Relaxed structures from a DFT study of AlN (P63mc); wurtzite structure, in shear on (0001) along [1-100]

They can include metastable forms, forms that only their symmetry keeps from distorting, and reference structures, such as a clean host or a free molecule. Many lattices were held, and may come from another functional.

The crystal (AlN), relaxed in r2SCAN with its shear strain held at 1.4% and its other strains free:
{"group": "Cm", "cell": {"a": 5.377, "b": 3.105, "c": 4.976, "beta": 90.8}, "sites": [["Al", "2a", 0.1662, 0.5, 0.5023], ["Al", "2a", 0.3329, 0, 0.0023], ["N", "2a", 0.1671, 0.5, 0.1207], ["N", "2a", 0.3337, 0, 0.6207]]}

The crystal (AlN), relaxed in r2SCAN with its shear strain held at 3.5% and its other strains free:
{"group": "Cm", "cell": {"a": 5.372, "b": 3.106, "c": 4.982, "beta": 92.0}, "sites": [["Al", "2a", 0.1656, 0.5, 0.5021], ["Al", "2a", 0.3322, 0, 0.0021], ["N", "2a", 0.1681, 0.5, 0.1209], ["N", "2a", 0.3341, 0, 0.6209]]}

The crystal (AlN), relaxed in r2SCAN with its shear strain held at 7% and its other strains free:
{"group": "Cm", "cell": {"a": 5.355, "b": 3.108, "c": 5.002, "beta": 93.99}, "sites": [["Al", "2a", 0.1645, 0.5, 0.5014], ["Al", "2a", 0.331, 0, 0.0015], ["N", "2a", 0.1701, 0.5, 0.1216], ["N", "2a", 0.3343, 0, 0.6215]]}

The crystal (AlN), relaxed in r2SCAN with its shear strain held at 10.5% and its other strains free:
{"group": "Cm", "cell": {"a": 5.329, "b": 3.112, "c": 5.031, "beta": 95.96}, "sites": [["Al", "2a", 0.1633, 0.5, 0.5005], ["Al", "2a", 0.3297, 0, 0.0004], ["N", "2a", 0.1728, 0.5, 0.1227], ["N", "2a", 0.3341, 0, 0.6223]]}

The crystal (AlN), relaxed in r2SCAN with its shear strain held at 14% and its other strains free:
{"group": "Cm", "cell": {"a": 5.296, "b": 3.116, "c": 5.068, "beta": 97.9}, "sites": [["Al", "2a", 0.1618, 0.5, 0.4994], ["Al", "2a", 0.3286, 0, 0.999], ["N", "2a", 0.1764, 0.5, 0.1243], ["N", "2a", 0.3333, 0, 0.6233]]}

The crystal (AlN), relaxed in r2SCAN with its shear strain held at 17.5% and its other strains free:
{"group": "Cm", "cell": {"a": 5.256, "b": 3.121, "c": 5.113, "beta": 99.8}, "sites": [["Al", "2a", 0.16, 0.5, 0.4979], ["Al", "2a", 0.3273, 0, 0.9974], ["N", "2a", 0.1806, 0.5, 0.1262], ["N", "2a", 0.3321, 0, 0.6245]]}

The crystal (AlN), relaxed in r2SCAN with its shear strain held at 21% and its other strains free:
{"group": "Cm", "cell": {"a": 5.214, "b": 3.123, "c": 5.161, "beta": 101.68}, "sites": [["Al", "2a", 0.1573, 0.5, 0.4963], ["Al", "2a", 0.3265, 0, 0.9954], ["N", "2a", 0.1858, 0.5, 0.1286], ["N", "2a", 0.3304, 0, 0.6257]]}

The crystal (AlN), relaxed in r2SCAN with its shear strain held at 24.5% and its other strains free:
{"group": "Cm", "cell": {"a": 5.168, "b": 3.126, "c": 5.214, "beta": 103.52}, "sites": [["Al", "2a", 0.1539, 0.5, 0.4944], ["Al", "2a", 0.326, 0, 0.9933], ["N", "2a", 0.192, 0.5, 0.1313], ["N", "2a", 0.3281, 0, 0.627]]}

The crystal (AlN), relaxed in r2SCAN with its shear strain held at 31.5% and its other strains free:
{"group": "Cm", "cell": {"a": 5.092, "b": 3.108, "c": 5.32, "beta": 107.13}, "sites": [["Al", "2a", 0.1392, 0.5, 0.4895], ["Al", "2a", 0.329, 0, 0.9883], ["N", "2a", 0.2099, 0.5, 0.1388], ["N", "2a", 0.3219, 0, 0.6294]]}

The crystal (AlN), relaxed in r2SCAN with its shear strain held at 35% and its other strains free:
{"group": "Cm", "cell": {"a": 5.073, "b": 3.078, "c": 5.378, "beta": 108.89}, "sites": [["Al", "2a", 0.1609, 0.5, 0.0142], ["Al", "2a", 0.3803, 0, 0.5139], ["N", "2a", 0.1867, 0.5, 0.3701], ["N", "2a", 0.2721, 0, 0.8558]]}

The crystal (AlN), relaxed in r2SCAN with its shear strain held at 28% and its other strains free:
{"group": "Cm", "cell": {"a": 5.129, "b": 3.12, "c": 5.266, "beta": 105.34}, "sites": [["Al", "2a", 0.1478, 0.5, 0.4921], ["Al", "2a", 0.3267, 0, 0.9909], ["N", "2a", 0.2, 0.5, 0.1347], ["N", "2a", 0.3255, 0, 0.6282]]}

The crystal (AlN), relaxed in PBEsol with its shear strain held at 1.4% and its other strains free:
{"group": "Cm", "cell": {"a": 5.393, "b": 3.115, "c": 4.986, "beta": 90.8}, "sites": [["Al", "2a", 0.1662, 0.5, 0.5025], ["Al", "2a", 0.3328, 0, 0.0025], ["N", "2a", 0.1672, 0.5, 0.1205], ["N", "2a", 0.3338, 0, 0.6205]]}

The crystal (AlN), relaxed in PBEsol with its shear strain held at 3.5% and its other strains free:
{"group": "Cm", "cell": {"a": 5.388, "b": 3.115, "c": 4.992, "beta": 92.0}, "sites": [["Al", "2a", 0.1655, 0.5, 0.5023], ["Al", "2a", 0.3321, 0, 0.0022], ["N", "2a", 0.1682, 0.5, 0.1208], ["N", "2a", 0.3342, 0, 0.6207]]}

The crystal (AlN), relaxed in PBEsol with its shear strain held at 7% and its other strains free:
{"group": "Cm", "cell": {"a": 5.369, "b": 3.117, "c": 5.012, "beta": 93.99}, "sites": [["Al", "2a", 0.1644, 0.5, 0.5015], ["Al", "2a", 0.3308, 0, 0.0015], ["N", "2a", 0.1702, 0.5, 0.1215], ["N", "2a", 0.3345, 0, 0.6214]]}

The crystal (AlN), relaxed in PBEsol with its shear strain held at 10.5% and its other strains free:
{"group": "Cm", "cell": {"a": 5.342, "b": 3.121, "c": 5.042, "beta": 95.96}, "sites": [["Al", "2a", 0.163, 0.5, 0.5005], ["Al", "2a", 0.3295, 0, 0.0005], ["N", "2a", 0.1732, 0.5, 0.1226], ["N", "2a", 0.3342, 0, 0.6224]]}

The crystal (AlN), relaxed in PBEsol with its shear strain held at 14% and its other strains free:
{"group": "Cm", "cell": {"a": 5.306, "b": 3.126, "c": 5.079, "beta": 97.9}, "sites": [["Al", "2a", 0.1614, 0.5, 0.4993], ["Al", "2a", 0.3282, 0, 0.9989], ["N", "2a", 0.1769, 0.5, 0.1244], ["N", "2a", 0.3335, 0, 0.6234]]}

The crystal (AlN), relaxed in PBEsol with its shear strain held at 17.5% and its other strains free:
{"group": "Cm", "cell": {"a": 5.265, "b": 3.13, "c": 5.125, "beta": 99.8}, "sites": [["Al", "2a", 0.1594, 0.5, 0.4977], ["Al", "2a", 0.3269, 0, 0.9972], ["N", "2a", 0.1814, 0.5, 0.1265], ["N", "2a", 0.3323, 0, 0.6246]]}

The crystal (AlN), relaxed in PBEsol with its shear strain held at 21% and its other strains free:
{"group": "Cm", "cell": {"a": 5.22, "b": 3.133, "c": 5.173, "beta": 101.67}, "sites": [["Al", "2a", 0.1564, 0.5, 0.4959], ["Al", "2a", 0.326, 0, 0.9951], ["N", "2a", 0.1869, 0.5, 0.1291], ["N", "2a", 0.3306, 0, 0.6259]]}

The crystal (AlN), relaxed in PBEsol with its shear strain held at 24.5% and its other strains free:
{"group": "Cm", "cell": {"a": 5.173, "b": 3.134, "c": 5.225, "beta": 103.52}, "sites": [["Al", "2a", 0.1526, 0.5, 0.4939], ["Al", "2a", 0.3255, 0, 0.9928], ["N", "2a", 0.1935, 0.5, 0.1321], ["N", "2a", 0.3284, 0, 0.6272]]}

The crystal (AlN), relaxed in PBEsol with its shear strain held at 31.5% and its other strains free:
{"group": "Cm", "cell": {"a": 5.097, "b": 3.113, "c": 5.33, "beta": 107.13}, "sites": [["Al", "2a", 0.1372, 0.5, 0.4884], ["Al", "2a", 0.3283, 0, 0.9876], ["N", "2a", 0.2119, 0.5, 0.1403], ["N", "2a", 0.3226, 0, 0.6298]]}

The crystal (AlN), relaxed in PBEsol with its shear strain held at 28% and its other strains free:
{"group": "Cm", "cell": {"a": 5.133, "b": 3.127, "c": 5.277, "beta": 105.34}, "sites": [["Al", "2a", 0.1462, 0.5, 0.4914], ["Al", "2a", 0.3262, 0, 0.9903], ["N", "2a", 0.2018, 0.5, 0.1358], ["N", "2a", 0.3259, 0, 0.6285]]}

The crystal (AlN), relaxed in RPBE with its shear strain held at 1.4% and its other strains free:
{"group": "Cm", "cell": {"a": 5.447, "b": 3.146, "c": 5.046, "beta": 90.8}, "sites": [["Al", "2a", 0.1663, 0.5, 0.5022], ["Al", "2a", 0.3329, 0, 0.0022], ["N", "2a", 0.1671, 0.5, 0.1208], ["N", "2a", 0.3337, 0, 0.6208]]}

The crystal (AlN), relaxed in RPBE with its shear strain held at 3.5% and its other strains free:
{"group": "Cm", "cell": {"a": 5.443, "b": 3.147, "c": 5.052, "beta": 92.0}, "sites": [["Al", "2a", 0.1656, 0.5, 0.502], ["Al", "2a", 0.3322, 0, 0.002], ["N", "2a", 0.168, 0.5, 0.121], ["N", "2a", 0.3341, 0, 0.621]]}

The crystal (AlN), relaxed in RPBE with its shear strain held at 7% and its other strains free:
{"group": "Cm", "cell": {"a": 5.425, "b": 3.149, "c": 5.071, "beta": 93.99}, "sites": [["Al", "2a", 0.1646, 0.5, 0.5014], ["Al", "2a", 0.331, 0, 0.0014], ["N", "2a", 0.17, 0.5, 0.1216], ["N", "2a", 0.3343, 0, 0.6216]]}

The crystal (AlN), relaxed in RPBE with its shear strain held at 10.5% and its other strains free:
{"group": "Cm", "cell": {"a": 5.399, "b": 3.153, "c": 5.101, "beta": 95.96}, "sites": [["Al", "2a", 0.1634, 0.5, 0.5005], ["Al", "2a", 0.3298, 0, 0.0004], ["N", "2a", 0.1728, 0.5, 0.1227], ["N", "2a", 0.334, 0, 0.6224]]}

The crystal (AlN), relaxed in RPBE with its shear strain held at 14% and its other strains free:
{"group": "Cm", "cell": {"a": 5.366, "b": 3.157, "c": 5.138, "beta": 97.9}, "sites": [["Al", "2a", 0.1619, 0.5, 0.4994], ["Al", "2a", 0.3286, 0, 0.999], ["N", "2a", 0.1763, 0.5, 0.1243], ["N", "2a", 0.3332, 0, 0.6233]]}

The crystal (AlN), relaxed in RPBE with its shear strain held at 17.5% and its other strains free:
{"group": "Cm", "cell": {"a": 5.326, "b": 3.161, "c": 5.184, "beta": 99.81}, "sites": [["Al", "2a", 0.1601, 0.5, 0.4979], ["Al", "2a", 0.3274, 0, 0.9974], ["N", "2a", 0.1806, 0.5, 0.1262], ["N", "2a", 0.3319, 0, 0.6245]]}

The crystal (AlN), relaxed in RPBE with its shear strain held at 21% and its other strains free:
{"group": "Cm", "cell": {"a": 5.281, "b": 3.166, "c": 5.234, "beta": 101.68}, "sites": [["Al", "2a", 0.1577, 0.5, 0.4964], ["Al", "2a", 0.3265, 0, 0.9955], ["N", "2a", 0.1858, 0.5, 0.1285], ["N", "2a", 0.3301, 0, 0.6257]]}

The crystal (AlN), relaxed in RPBE with its shear strain held at 24.5% and its other strains free:
{"group": "Cm", "cell": {"a": 5.239, "b": 3.167, "c": 5.285, "beta": 103.52}, "sites": [["Al", "2a", 0.1543, 0.5, 0.4946], ["Al", "2a", 0.3259, 0, 0.9934], ["N", "2a", 0.1919, 0.5, 0.1311], ["N", "2a", 0.328, 0, 0.6269]]}

The crystal (AlN), relaxed in RPBE with its shear strain held at 31.5% and its other strains free:
{"group": "Cm", "cell": {"a": 5.163, "b": 3.151, "c": 5.394, "beta": 107.13}, "sites": [["Al", "2a", 0.1399, 0.5, 0.49], ["Al", "2a", 0.3288, 0, 0.9885], ["N", "2a", 0.2095, 0.5, 0.1383], ["N", "2a", 0.3218, 0, 0.6292]]}

The crystal (AlN), relaxed in RPBE with its shear strain held at 35% and its other strains free:
{"group": "Cm", "cell": {"a": 5.144, "b": 3.123, "c": 5.454, "beta": 108.89}, "sites": [["Al", "2a", 0.162, 0.5, 0.014], ["Al", "2a", 0.3782, 0, 0.5127], ["N", "2a", 0.1861, 0.5, 0.3703], ["N", "2a", 0.2738, 0, 0.8569]]}

The crystal (AlN), relaxed in RPBE with its shear strain held at 28% and its other strains free:
{"group": "Cm", "cell": {"a": 5.199, "b": 3.162, "c": 5.338, "beta": 105.34}, "sites": [["Al", "2a", 0.1482, 0.5, 0.4924], ["Al", "2a", 0.3267, 0, 0.991], ["N", "2a", 0.1998, 0.5, 0.1344], ["N", "2a", 0.3252, 0, 0.6281]]}
